Relaxed surfaces of Ba4VN4 (P-1)

Miller indices refer to the conventional cell with roughly a = 6.8 Å, b = 7.3 Å, c = 10.0 Å, alpha = 69.1°, beta = 75.3°, gamma = 69.3°. A slab's termination, or an adsorbate's site, needn't be the most stable one. Unless it was free, the lattice is the bulk crystal's, which may come from another functional.

A (100) slab (16 Ba, 16 N and 4 V atoms), relaxed in r2SCAN with the first 18 atoms held:
36
Lattice="7.182 0 0 -3.7405 9.2358 0 0 0 29.4086" pbc="T T F"
N -1.368 8.216 11.98
Ba -1.409 5.099 12.14
N -0.483 2.469 12.434
Ba 4.095 1.338 12.684
V 1.203 3.106 12.704
N 1.057 4.886 13.127
Ba -3.22 9.172 14.017
Ba 0.469 7.372 14.088
N 1.889 2.253 14.174
N 5.023 0.515 15.235
Ba 2.703 4.632 15.321
Ba -0.79 2.832 15.392
N 2.115 7.118 16.282
Ba 2.818 1.43 16.724
V 1.969 8.898 16.704
N 0.213 0.299 16.975
Ba -2.601 6.905 17.269
N 4.54 3.788 17.429
Ba -0.867 6.893 7.826
Ba 3.506 2.128 9.072
N -0.814 8.997 9.219
N -0.212 6.307 10.109
Ba 0.482 0.479 10.563
V -0.188 8.036 10.681
Ba 2.164 5.75 10.792
N 2.278 2.833 11.244
N 1.478 8.363 11.356
N 1.694 3.641 18.053
N 0.894 9.171 18.165
Ba 1.008 6.254 18.616
V 3.36 3.968 18.727
Ba -0.752 2.289 18.845
N 3.384 5.697 19.3
N 3.986 3.007 20.19
Ba 3.406 0.64 20.337
Ba 4.039 5.111 21.582
